Relaxed structures from a DFT study of interstitial Au in SiC (P63mc)

They can include metastable forms and reference structures, such as a clean host or a free molecule. Learned potentials proposed many of the starting structures, and made any amorphous part.

A periodic cell (AuC80Si80, charge -1), relaxed in HSE06:
161
Lattice="-6.1558 10.6622 0 7.6948 -2.6655 -10.0772 -12.3116 -5.3311 0" pbc="T T T"
Si -4.614 -2.664 -10.062
Si 4.624 -2.665 -10.055
Si -7.688 2.667 -10.061
Si 5.979 0.108 -10.004
Si 1.548 7.788 -10.003
Au -2.791 -5.169 -9.811
C -6.178 -5.324 -8.163
C -7.691 -2.665 -8.19
C -4.613 -2.67 -8.173
C -1.53 -2.664 -8.181
C 1.543 -2.667 -8.191
C 4.619 -2.666 -8.178
C -9.229 0.002 -8.189
C -6.153 0.001 -8.186
C -3.084 -0.008 -8.199
C -0.004 0.005 -8.191
C 3.067 -0.002 -8.194
C -10.776 2.641 -8.162
C -7.694 2.671 -8.172
C -4.622 2.669 -8.192
C -1.546 2.659 -8.193
C 1.539 2.668 -8.196
C -6.144 5.335 -8.175
C -3.069 5.331 -8.189
C -0.004 5.32 -8.193
C -3.099 -5.346 -7.791
Si 0 -3.555 -7.552
Si -7.689 -0.887 -7.557
Si -4.618 -0.893 -7.552
Si -1.544 -0.896 -7.568
Si 1.531 -0.893 -7.566
Si -6.158 1.778 -7.553
Si -3.09 1.767 -7.573
Si -0.002 1.777 -7.564
Si 3.078 1.777 -7.567
Si -4.616 4.448 -7.555
Si -1.543 4.436 -7.562
Si 1.542 4.443 -7.565
Si -3.082 7.104 -7.554
Si -4.632 -6.23 -7.503
Si -6.148 -3.543 -7.537
Si -3.071 -3.55 -7.496
Si 4.6 -0.89 -7.543
Si -9.219 1.777 -7.537
Si -7.684 4.445 -7.494
Si -0.009 7.092 -7.543
C -7.698 -6.225 -5.664
C -9.226 -3.559 -5.682
C -6.143 -3.559 -5.656
C -10.771 -0.88 -5.681
C -7.693 -0.889 -5.667
C -4.621 -0.887 -5.657
C -1.551 -0.891 -5.683
C 1.541 -0.894 -5.68
C -12.318 1.774 -5.665
C -9.232 1.788 -5.657
C -6.158 1.771 -5.658
C -3.094 1.767 -5.688
C 0 1.778 -5.676
C -4.608 4.441 -5.657
C -1.539 4.445 -5.679
C -6.156 7.107 -5.651
C -3.079 7.106 -5.661
C -3.077 -3.518 -5.604
C -10.814 4.417 -5.611
C -7.657 4.425 -5.601
Si -10.759 -2.658 -5.06
Si -0.012 -0.018 -5.083
Si 3.081 -0.005 -5.058
Si -1.563 2.662 -5.084
Si -9.235 5.328 -5.057
Si 0 5.334 -5.057
Si -6.165 -5.336 -5.015
Si -7.684 -2.672 -5.049
Si -4.612 -2.657 -5.014
Si -1.539 -2.658 -5.023
Si -9.232 0.011 -5.049
Si -6.156 -0.002 -5.032
Si -3.079 -0.001 -5.041
Si -10.783 2.657 -5.016
Si -7.687 2.663 -5.015
Si -4.621 2.661 -5.043
Si -6.144 5.329 -5.016
Si -3.073 5.329 -5.039
Si -4.618 7.997 -5.038
Si -1.541 7.994 -5.034
C -9.214 -5.343 -3.185
C -7.667 -2.675 -3.183
C -10.73 -2.642 -3.189
C -0.011 -0.064 -3.229
C -12.313 0.02 -3.185
C -9.228 0.025 -3.183
C -3.06 0.009 -3.151
C -4.635 2.663 -3.153
C -1.602 2.684 -3.231
C -9.239 5.324 -3.152
C -4.61 -2.66 -3.132
C -6.153 -0.001 -3.142
C -13.849 2.666 -3.149
C -10.777 2.655 -3.136
C -7.699 2.663 -3.136
C -12.316 5.334 -3.134
C -6.147 5.337 -3.131
C -3.077 5.338 -3.148
C -7.693 7.986 -3.139
C -4.607 7.994 -3.147
Si -10.792 -4.491 -2.626
Si -12.364 -1.773 -2.626
Si -9.186 -1.752 -2.564
Si -1.47 0.926 -2.564
Si -7.701 -4.434 -2.524
Si -6.149 -1.78 -2.509
Si -3.066 -1.766 -2.521
Si -13.844 0.89 -2.518
Si -10.769 0.875 -2.525
Si -7.693 0.892 -2.507
Si -4.605 0.885 -2.525
Si -9.241 3.55 -2.518
Si -15.382 3.559 -2.518
Si -12.312 3.554 -2.515
Si -6.167 3.555 -2.517
Si -3.103 3.558 -2.544
Si -10.77 6.221 -2.517
Si -7.704 6.209 -2.521
Si -4.611 6.224 -2.515
Si -6.157 8.862 -2.537
Si -12.117 -3.443 -1.005
C -8.943 -1.613 -0.776
C -10.822 -4.738 -0.731
C -12.593 -1.675 -0.731
C -6.09 -1.779 -0.618
C -13.849 0.901 -0.619
C -10.769 0.87 -0.629
C -7.66 0.941 -0.617
C -4.593 0.894 -0.624
C -1.486 0.917 -0.612
C -9.251 3.544 -0.624
C -15.376 3.551 -0.619
C -12.313 3.557 -0.623
C -6.18 3.571 -0.625
C -3.187 3.577 -0.638
C -13.858 6.231 -0.628
C -10.771 6.223 -0.621
C -7.715 6.189 -0.626
C -4.617 6.223 -0.622
C -6.181 8.778 -0.632
C -9.2 8.898 -0.621
Si -7.656 -2.639 -0.009
Si -15.397 0.021 -0.002
Si -9.19 0.014 -0.012
Si -6.147 -0.002 -0.005
Si -10.783 2.649 -0.009
Si -16.908 2.651 0
Si -13.848 2.668 0.001
Si -7.701 2.685 -0.001
Si -4.673 2.668 -0.002
Si -12.321 5.338 -0.005
Si -9.25 5.312 -0.003
Si -6.16 5.335 -0.005
Si -7.712 7.945 0
Si -10.744 8.002 0

A periodic cell (AuC80Si80, net moment 1 μB), relaxed in HSE06:
161
Lattice="-6.1558 10.6622 0 7.6948 -2.6655 -10.0772 -12.3116 -5.3311 0" pbc="T T T"
Si -3.105 -5.495 -10.066
Si 1.676 -2.674 -10.075
Si -4.849 -2.555 -10.068
Si 0.022 0.042 -10.068
Si 3.079 0.004 -10.074
Si -3.128 0.08 -10.076
Si -4.622 2.691 -10.071
Si 1.515 2.678 -10.074
Si 4.524 2.668 -10.072
Si -0.005 5.315 -10.076
Si 0.073 -5.349 -10.039
Si -0.748 -2.808 -9.687
C -6.158 -5.329 -8.198
C -3.069 -5.346 -8.194
C -7.712 -2.664 -8.185
C 1.58 -2.662 -8.165
C 4.633 -2.667 -8.189
C -4.64 -2.648 -8.196
C -9.236 0.003 -8.19
C -6.158 0.006 -8.192
C -3.073 0 -8.185
C 0.011 0.007 -8.179
C 3.082 0.002 -8.186
C -10.772 2.661 -8.19
C -7.69 2.667 -8.189
C -4.609 2.665 -8.18
C -1.541 2.66 -8.191
C 1.533 2.669 -8.184
C -3.07 5.329 -8.186
C 0 5.326 -8.187
C -6.131 5.312 -8.145
C -1.462 -2.644 -8.01
Si -4.621 -6.218 -7.566
Si -6.166 -3.554 -7.562
Si -3.073 -3.549 -7.582
Si -7.698 -0.883 -7.561
Si -4.619 -0.877 -7.555
Si 4.62 -0.889 -7.557
Si -9.229 1.778 -7.561
Si -6.152 1.781 -7.556
Si -3.078 1.775 -7.552
Si -0.001 1.783 -7.554
Si 3.07 1.777 -7.554
Si -1.539 4.435 -7.562
Si 1.54 4.445 -7.556
Si 0.005 7.104 -7.557
Si 0.073 -3.591 -7.462
Si -1.528 -0.855 -7.519
Si 1.554 -0.885 -7.542
Si -7.681 4.434 -7.545
Si -4.599 4.427 -7.534
Si -3.048 7.103 -7.542
C -7.693 -6.218 -5.663
C -9.235 -3.555 -5.664
C -6.149 -3.556 -5.68
C -3.074 -3.553 -5.681
C -10.774 -0.887 -5.663
C -7.695 -0.885 -5.666
C -4.614 -0.886 -5.663
C -12.31 1.778 -5.67
C -9.233 1.782 -5.668
C -6.157 1.777 -5.661
C -3.083 1.773 -5.661
C -0.006 1.775 -5.666
C -7.692 4.444 -5.654
C -1.549 4.434 -5.676
C -10.773 4.458 -5.686
C -3.065 7.105 -5.65
C -1.536 -0.874 -5.638
C 1.542 -0.889 -5.649
C -4.611 4.435 -5.647
C -6.122 7.094 -5.598
Si -7.682 -2.669 -5.065
Si -4.611 -2.667 -5.05
Si -10.772 2.688 -5.073
Si 1.53 2.662 -5.052
Si -0.017 5.325 -5.062
Si -9.229 -5.328 -5.033
Si -6.154 -5.326 -5.045
Si -1.531 -2.666 -5.041
Si -9.235 0.006 -5.034
Si -6.154 0 -5.04
Si -3.079 0.001 -5.03
Si 0.002 0.003 -5.029
Si -13.842 2.668 -5.033
Si -7.695 2.665 -5.036
Si -4.618 2.66 -5.032
Si -1.548 2.661 -5.046
Si -9.234 5.336 -5.046
Si -6.149 5.317 -5.013
Si -3.078 5.326 -5.033
Si -4.596 7.998 -5.01
C -10.792 -2.682 -3.173
C -7.657 -2.68 -3.196
C -4.605 -2.669 -3.162
C -12.359 -0.009 -3.195
C -6.151 -0.002 -3.151
C -10.778 2.727 -3.211
C -1.558 2.657 -3.161
C -12.31 5.342 -3.16
C -9.235 5.335 -3.157
C -3.099 5.329 -3.151
C -7.695 7.992 -3.152
C -9.227 -5.326 -3.144
C -9.252 0.007 -3.132
C -3.077 -0.005 -3.147
C -0.004 -0.007 -3.148
C -13.85 2.674 -3.144
C -7.697 2.664 -3.147
C -4.624 2.661 -3.144
C -6.164 5.323 -3.135
C -4.61 8 -3.131
Si -9.206 -1.856 -2.589
Si -12.338 -1.783 -2.551
Si -10.88 0.983 -2.6
Si -10.779 -4.458 -2.525
Si -7.682 -4.438 -2.512
Si -6.138 -1.781 -2.532
Si -3.073 -1.781 -2.521
Si -13.883 0.895 -2.525
Si -7.69 0.887 -2.521
Si -4.607 0.887 -2.518
Si -1.54 0.884 -2.521
Si -15.387 3.562 -2.508
Si -12.315 3.577 -2.514
Si -9.236 3.558 -2.529
Si -6.16 3.552 -2.508
Si -3.09 3.555 -2.519
Si -10.772 6.221 -2.523
Si -7.702 6.217 -2.518
Si -4.632 6.219 -2.512
Si -6.16 8.879 -2.517
C -11.268 1.212 -0.801
C -9.179 -2.168 -0.733
C -12.366 -1.786 -0.65
C -10.806 -4.539 -0.634
C -6.102 -1.781 -0.638
Au -10.331 -0.52 -0.573
C -14.032 0.923 -0.636
C -4.54 0.899 -0.627
C -1.524 0.885 -0.627
C -7.494 0.979 -0.64
C -9.235 3.548 -0.629
C -15.406 3.568 -0.62
C -12.348 3.632 -0.619
C -6.145 3.579 -0.616
C -3.096 3.56 -0.625
C -13.825 6.216 -0.615
C -10.768 6.22 -0.626
C -7.716 6.213 -0.624
C -4.673 6.232 -0.622
C -9.219 8.883 -0.624
C -6.175 8.86 -0.624
Si -3.04 -0.005 0
Si -13.874 2.697 -0.007
Si -1.566 2.66 -0.005
Si -15.376 5.331 -0.002
Si -9.241 5.325 -0.003
Si -10.745 7.989 -0.002
Si -4.628 8.001 -0.001
Si -6.175 10.618 0

A periodic cell (AuC80Si80, charge +1), relaxed in HSE06:
161
Lattice="-6.1558 10.6622 0 7.6948 -2.6655 -10.0772 -12.3116 -5.3311 0" pbc="T T T"
Si -7.697 -2.643 -10.059
Si 6.151 -0.001 -10.072
Si -10.752 2.654 -10.053
Si -7.688 2.664 -10.076
Si 1.538 -2.665 -10.028
Si 4.622 -2.665 -10.011
Si 3.08 0.005 -10.013
C -6.157 -5.332 -8.189
C -3.085 -5.332 -8.191
C -7.697 -2.664 -8.188
C -4.623 -2.673 -8.196
C -1.546 -2.682 -8.206
C -9.243 0.003 -8.197
C -6.159 0.002 -8.191
C -3.072 -0.003 -8.173
C 0.018 -0.001 -8.21
C -10.766 2.663 -8.174
C -7.699 2.666 -8.191
C -4.614 2.675 -8.171
C -1.545 2.663 -8.164
C 1.54 2.667 -8.191
C -6.175 5.336 -8.206
C 0 5.335 -8.189
C -3.07 5.351 -8.208
C 1.511 -2.68 -8.138
C 4.653 -2.674 -8.132
C 3.086 0.035 -8.134
Si -4.618 -6.22 -7.552
Si -6.162 -3.554 -7.556
Si -3.082 -3.557 -7.562
Si -7.712 -0.891 -7.573
Si -4.628 -0.902 -7.576
Si -1.504 -0.913 -7.61
Si 1.552 -0.892 -7.553
Si -9.232 1.774 -7.552
Si -6.17 1.778 -7.573
Si -3.086 1.773 -7.583
Si 0.013 1.767 -7.578
Si -7.7 4.443 -7.562
Si 1.535 4.443 -7.563
Si -4.621 4.488 -7.609
Si -1.542 4.461 -7.577
Si -3.074 7.123 -7.552
Si -0.013 -3.56 -7.546
Si 4.621 -0.885 -7.54
Si 3.078 1.791 -7.532
Si 0.014 7.104 -7.528
C -7.682 -6.211 -5.65
C -6.162 -3.554 -5.663
C -3.08 -3.555 -5.664
C -10.785 -0.892 -5.667
C -7.722 -0.899 -5.711
C -4.622 -0.906 -5.682
C -1.467 -0.935 -5.737
C 1.558 -0.888 -5.66
C -9.238 1.773 -5.66
C -6.174 1.785 -5.68
C 0.013 1.764 -5.674
C -10.772 4.443 -5.659
C -7.697 4.443 -5.664
C -4.621 4.531 -5.736
C -1.544 4.464 -5.672
C -6.159 7.107 -5.654
C -3.065 7.127 -5.658
C -9.237 -3.548 -5.647
C -12.301 1.776 -5.64
C -3.093 1.77 -5.569
Si -3.013 -0.17 -5.171
Si -4.732 2.809 -5.171
Si -6.191 -0.017 -5.061
Si -1.464 2.71 -5.116
Si -9.219 -5.328 -5.033
Si -6.149 -5.326 -5.03
Si -10.762 -2.662 -5.039
Si -7.702 -2.661 -5.032
Si -4.627 -2.681 -5.036
Si -1.531 -2.692 -5.038
Si -12.304 0.01 -5.034
Si -9.241 -0.006 -5.04
Si 0.032 -0.017 -5.05
Si -13.837 2.68 -5.032
Si -10.767 2.667 -5.028
Si -7.714 2.666 -5.035
Si -9.236 5.33 -5.036
Si -6.175 5.353 -5.038
Si -3.077 5.37 -5.048
Si -4.613 7.999 -5.042
Si -3.263 1.671 -3.638
C -6.43 -0.155 -3.286
C -2.801 -0.067 -3.304
C -4.539 2.941 -3.304
C -10.807 -2.679 -3.152
C -4.622 -2.648 -3.152
C -9.302 -0.006 -3.153
C 0.1 -0.025 -3.159
C -1.634 2.613 -3.173
C -7.688 2.654 -3.152
C -3.052 5.434 -3.157
C -4.609 7.999 -3.153
C -9.21 -5.345 -3.146
C -7.734 -2.714 -3.147
C -12.349 -0.014 -3.146
C -13.828 2.696 -3.144
C -10.771 2.664 -3.141
C -12.293 5.343 -3.143
C -9.231 5.331 -3.147
C -6.157 5.334 -3.148
C -7.693 7.995 -3.148
Si -10.718 -4.453 -2.511
Si -7.689 -4.459 -2.515
Si -12.311 -1.774 -2.505
Si -9.251 -1.78 -2.526
Si -6.208 -1.79 -2.53
Si -3.081 -1.77 -2.52
Si -13.836 0.943 -2.509
Si -10.797 0.883 -2.516
Si -7.737 0.853 -2.533
Si -6.154 3.549 -2.52
Si -15.381 3.555 -2.515
Si -12.294 3.575 -2.513
Si -9.225 3.552 -2.516
Si -3.09 3.759 -2.452
Si -10.763 6.233 -2.517
Si -7.696 6.219 -2.516
Si -4.63 6.245 -2.515
Si -6.138 8.864 -2.516
Si -1.368 0.778 -2.45
Au -4.862 0.749 -2.318
C -10.766 -4.446 -0.621
C -12.326 -1.784 -0.631
C -9.248 -1.783 -0.636
C -6.171 -1.774 -0.625
C -13.851 0.9 -0.62
C -10.783 0.888 -0.62
C -7.704 0.875 -0.626
C -1.521 0.877 -0.607
C -6.136 3.55 -0.632
C -15.389 3.554 -0.623
C -12.304 3.562 -0.617
C -9.227 3.554 -0.62
C -3.08 3.574 -0.611
C -13.847 6.215 -0.617
C -10.766 6.229 -0.62
C -7.695 6.221 -0.617
C -4.618 6.225 -0.624
C -9.227 8.907 -0.632
C -6.153 8.886 -0.625
C -4.598 0.9 -0.284
Si -10.773 -2.671 -0.001
Si -7.703 -2.661 -0.013
Si -12.318 0.003 -0.002
Si -9.236 -0.009 -0.013
Si -16.929 2.67 -0.001
Si -13.848 2.676 0
Si -10.768 2.668 -0.005
Si -7.68 2.651 -0.023
Si -12.304 5.339 -0.003
Si -9.236 5.331 -0.002
Si -6.153 5.328 -0.004
Si -10.777 8.02 -0.022
Si -7.696 8.003 -0.004

A periodic cell (AuC80Si80, charge +2, net moment 1 μB), relaxed in HSE06:
161
Lattice="-6.1558 10.6622 0 7.6948 -2.6655 -10.0772 -12.3116 -5.3311 0" pbc="T T T"
Si 1.513 -2.674 -10.063
Si 4.618 -2.653 -10.076
Si -9.228 0.007 -10.07
Si -10.754 2.664 -10.055
Si -6.142 -5.314 -10.01
Si -7.693 -2.63 -9.999
Si 3.062 0.013 -10.015
C -3.081 -5.33 -8.187
C -4.621 -2.669 -8.19
C -1.543 -2.669 -8.191
C 1.53 -2.67 -8.188
C 4.62 -2.655 -8.199
C -9.236 0.008 -8.182
C -6.164 -0.003 -8.197
C -3.08 0.005 -8.167
C 0.005 -0.015 -8.209
C -10.773 2.67 -8.179
C -7.712 2.673 -8.205
C -4.621 2.668 -8.173
C -1.531 2.663 -8.177
C 1.556 2.668 -8.212
C -6.163 5.333 -8.194
C -3.075 5.339 -8.198
C 0.003 5.339 -8.2
C -6.133 -5.34 -8.135
C -7.692 -2.627 -8.123
C 3.058 -0.014 -8.14
Si -3.083 -3.556 -7.56
Si -0.005 -3.557 -7.56
Si -4.636 -0.896 -7.58
Si -1.528 -0.898 -7.583
Si -9.242 1.778 -7.555
Si -6.194 1.766 -7.608
Si -3.078 1.785 -7.598
Si 0.04 1.758 -7.614
Si -7.701 4.444 -7.563
Si 1.542 4.443 -7.568
Si -4.623 4.462 -7.584
Si -1.53 4.459 -7.586
Si -3.076 7.123 -7.575
Si 0 7.115 -7.559
Si -4.606 -6.222 -7.53
Si -6.159 -3.549 -7.539
Si -7.705 -0.873 -7.531
Si 1.535 -0.901 -7.543
Si 4.62 -0.884 -7.541
Si 3.086 1.78 -7.547
C -7.688 -6.22 -5.653
C -9.221 -3.562 -5.657
C -3.078 -3.553 -5.661
C -10.777 -0.894 -5.67
C -4.643 -0.901 -5.674
C -1.518 -0.902 -5.677
C 1.544 -0.905 -5.657
C -6.24 1.741 -5.735
C 0.08 1.735 -5.741
C -12.316 1.782 -5.665
C -9.257 1.774 -5.662
C -7.698 4.441 -5.664
C -4.63 4.456 -5.683
C -1.524 4.453 -5.688
C -6.154 7.107 -5.664
C -3.073 7.123 -5.693
C -6.153 -3.555 -5.648
C -7.711 -0.889 -5.645
C -3.079 1.783 -5.594
C -10.765 4.44 -5.643
Si -4.806 2.696 -5.187
Si -1.351 2.695 -5.19
Si -3.08 -0.112 -5.139
Si 0.03 -0.019 -5.051
Si -3.073 5.349 -5.077
Si -9.226 -5.338 -5.036
Si -6.151 -5.332 -5.03
Si -10.735 -2.667 -5.045
Si -7.694 -2.672 -5.033
Si -4.622 -2.685 -5.038
Si -1.534 -2.684 -5.043
Si -12.298 0.017 -5.041
Si -9.248 0.001 -5.035
Si -6.191 -0.014 -5.046
Si -13.847 2.673 -5.034
Si -10.782 2.667 -5.03
Si -7.74 2.666 -5.045
Si -9.235 5.329 -5.033
Si -6.171 5.343 -5.039
Si -4.611 7.989 -5.036
Si -3.081 1.924 -3.712
C -4.791 2.479 -3.315
C -1.372 2.487 -3.319
C -3.07 5.62 -3.258
C -10.772 -2.671 -3.156
C -6.228 -0.065 -3.157
C 0.061 -0.052 -3.161
C -12.327 -0.006 -3.154
C -3.079 0.099 -3.179
C -7.706 2.66 -3.154
C -6.145 5.327 -3.152
C -7.694 8.013 -3.152
C -4.619 8.011 -3.152
C -9.221 -5.337 -3.149
C -7.709 -2.687 -3.146
C -4.611 -2.642 -3.149
C -9.26 -0.007 -3.149
C -13.826 2.707 -3.147
C -10.778 2.663 -3.142
C -12.295 5.349 -3.143
C -9.229 5.334 -3.145
Si -7.69 -4.453 -2.515
Si -10.737 -4.445 -2.518
Si -12.309 -1.777 -2.523
Si -9.239 -1.784 -2.518
Si -6.189 -1.818 -2.511
Si -3.076 -1.792 -2.508
Si -13.833 0.936 -2.507
Si -10.787 0.887 -2.512
Si -7.74 0.88 -2.519
Si -6.164 3.549 -2.526
Si -15.383 3.556 -2.516
Si -12.298 3.576 -2.513
Si -9.242 3.552 -2.518
Si -10.761 6.225 -2.514
Si -7.695 6.214 -2.515
Si -4.62 6.251 -2.505
Si -6.131 8.863 -2.51
Si -4.799 0.801 -2.448
Si -1.363 0.811 -2.446
Au -3.067 3.754 -2.311
C -10.773 -4.44 -0.629
C -12.322 -1.783 -0.633
C -9.241 -1.779 -0.626
C -6.163 -1.78 -0.623
C -13.854 0.901 -0.616
C -10.781 0.89 -0.616
C -7.706 0.882 -0.631
C -4.635 0.894 -0.61
C -1.525 0.9 -0.61
C -6.148 3.546 -0.638
C -15.39 3.559 -0.624
C -12.308 3.563 -0.616
C -9.234 3.554 -0.622
C -13.849 6.219 -0.619
C -10.767 6.227 -0.62
C -7.691 6.223 -0.623
C -4.607 6.234 -0.616
C -9.232 8.905 -0.636
C -6.152 8.892 -0.622
C -3.081 3.583 -0.276
Si -10.777 -2.666 -0.001
Si -7.706 -2.668 -0.003
Si -12.324 0.001 -0.004
Si -9.245 -0.005 -0.003
Si -13.852 2.67 -0.007
Si -10.775 2.669 -0.004
Si -7.694 2.657 -0.018
Si -15.393 5.333 -0.009
Si -12.309 5.335 -0.005
Si -9.23 5.331 -0.008
Si -6.138 5.336 -0.016
Si -10.776 8.003 -0.008
Si -7.685 8.002 -0.006

A periodic cell (AuC80Si80, charge +1), relaxed in HSE06:
161
Lattice="-6.1558 10.6622 0 7.6948 -2.6655 -10.0772 -12.3116 -5.3311 0" pbc="T T T"
Si 1.51 -2.678 -10.066
Si -10.752 2.657 -10.057
Si -6.151 -5.33 -10.009
Si -7.692 -2.669 -10.026
Si 3.073 -0.003 -10.016
C -3.079 -5.332 -8.187
C -4.621 -2.668 -8.192
C -1.545 -2.668 -8.191
C 1.524 -2.67 -8.194
C 4.623 -2.654 -8.207
C -9.234 0.003 -8.186
C -6.164 -0.006 -8.201
C -3.081 0.008 -8.164
C 0.002 -0.015 -8.208
C -10.769 2.666 -8.179
C -7.711 2.67 -8.206
C -4.621 2.667 -8.173
C -1.533 2.663 -8.177
C 1.556 2.666 -8.215
C -6.164 5.332 -8.196
C -3.075 5.34 -8.2
C 0.003 5.337 -8.202
C -6.125 -5.347 -8.131
C -7.692 -2.638 -8.137
C 3.05 -0.021 -8.138
Si -3.084 -3.556 -7.561
Si -0.006 -3.557 -7.56
Si -4.635 -0.896 -7.577
Si -1.531 -0.895 -7.577
Si -9.24 1.773 -7.557
Si -6.193 1.763 -7.607
Si -3.078 1.789 -7.584
Si 0.039 1.759 -7.612
Si 3.086 1.773 -7.553
Si -7.7 4.442 -7.564
Si 1.542 4.44 -7.57
Si -4.623 4.462 -7.579
Si -1.531 4.46 -7.581
Si -3.077 7.13 -7.581
Si -0.001 7.114 -7.561
Si -4.604 -6.225 -7.527
Si -6.158 -3.555 -7.544
Si -7.704 -0.884 -7.541
Si 1.532 -0.902 -7.541
Si 4.62 -0.884 -7.544
C -7.687 -6.216 -5.656
C -9.222 -3.562 -5.66
C -3.078 -3.552 -5.662
C -10.777 -0.894 -5.672
C -7.711 -0.892 -5.651
C -4.639 -0.895 -5.671
C -1.524 -0.895 -5.673
C 1.539 -0.903 -5.658
C -6.238 1.742 -5.736
C 0.077 1.738 -5.74
C -12.316 1.784 -5.667
C -9.255 1.772 -5.663
C -7.698 4.441 -5.666
C -4.63 4.458 -5.685
C -1.524 4.456 -5.689
C -6.156 7.11 -5.666
C -3.074 7.134 -5.719
C -6.151 -3.553 -5.65
C -3.08 1.794 -5.571
C -10.762 4.439 -5.64
Si -4.802 2.697 -5.173
Si -1.357 2.697 -5.173
Si -3.081 -0.086 -5.116
Si -3.074 5.369 -5.067
Si -9.227 -5.338 -5.04
Si -6.15 -5.331 -5.032
Si -10.738 -2.667 -5.046
Si -7.695 -2.674 -5.036
Si -4.621 -2.679 -5.039
Si -1.534 -2.679 -5.042
Si -12.303 0.016 -5.041
Si -9.248 -0.001 -5.037
Si -6.191 -0.015 -5.047
Si 0.028 -0.017 -5.047
Si -13.853 2.674 -5.037
Si -10.783 2.666 -5.03
Si -7.738 2.666 -5.045
Si -9.233 5.33 -5.032
Si -6.167 5.343 -5.039
Si -4.607 7.99 -5.037
Si -3.081 1.992 -3.643
C -4.821 2.461 -3.308
C -1.345 2.47 -3.308
C -3.069 5.634 -3.292
C -9.221 -5.335 -3.152
C -10.772 -2.669 -3.155
C -6.235 -0.076 -3.158
C 0.063 -0.057 -3.159
C -12.328 -0.002 -3.156
C -9.262 -0.007 -3.151
C -3.08 0.109 -3.174
C -7.707 2.661 -3.154
C -6.144 5.332 -3.155
C -7.696 8.016 -3.152
C -4.626 8.019 -3.154
C -7.711 -2.69 -3.148
C -4.609 -2.639 -3.149
C -13.818 2.718 -3.15
C -10.778 2.665 -3.143
C -9.227 5.335 -3.145
C -12.291 5.355 -3.143
Si -7.691 -4.454 -2.518
Si -10.739 -4.446 -2.52
Si -12.316 -1.774 -2.521
Si -9.241 -1.784 -2.52
Si -6.192 -1.822 -2.513
Si -3.075 -1.783 -2.509
Si -4.805 0.798 -2.454
Si -1.358 0.811 -2.451
Si -13.859 0.937 -2.534
Si -10.793 0.886 -2.515
Si -7.741 0.88 -2.522
Si -15.384 3.553 -2.524
Si -12.3 3.58 -2.517
Si -9.242 3.552 -2.519
Si -6.158 3.553 -2.524
Si -10.759 6.229 -2.515
Si -7.689 6.216 -2.517
Si -4.593 6.252 -2.532
Si -6.127 8.864 -2.514
Au -3.079 3.829 -2.317
C -10.772 -4.442 -0.629
C -12.326 -1.787 -0.63
C -9.242 -1.78 -0.626
C -6.166 -1.785 -0.624
C -13.858 0.895 -0.628
C -10.783 0.89 -0.617
C -7.708 0.88 -0.633
C -4.641 0.88 -0.613
C -1.518 0.887 -0.612
C -6.145 3.54 -0.636
C -15.389 3.556 -0.628
C -12.309 3.561 -0.618
C -9.234 3.553 -0.622
C -13.85 6.216 -0.62
C -10.767 6.225 -0.621
C -7.69 6.22 -0.624
C -4.603 6.226 -0.628
C -9.231 8.9 -0.636
C -6.148 8.885 -0.622
C -3.079 3.529 -0.284
Si -10.782 -2.667 -0.002
Si -7.707 -2.671 -0.004
Si -12.332 -0.001 -0.011
Si -9.247 -0.005 -0.004
Si -3.075 0.01 -0.005
Si -16.919 2.659 0
Si -13.855 2.659 -0.013
Si -10.777 2.669 -0.003
Si -7.691 2.657 -0.018
Si -15.394 5.328 -0.011
Si -12.309 5.332 -0.004
Si -9.229 5.33 -0.007
Si -6.13 5.332 -0.024
Si -10.776 8.001 -0.007
Si -7.683 7.999 -0.008
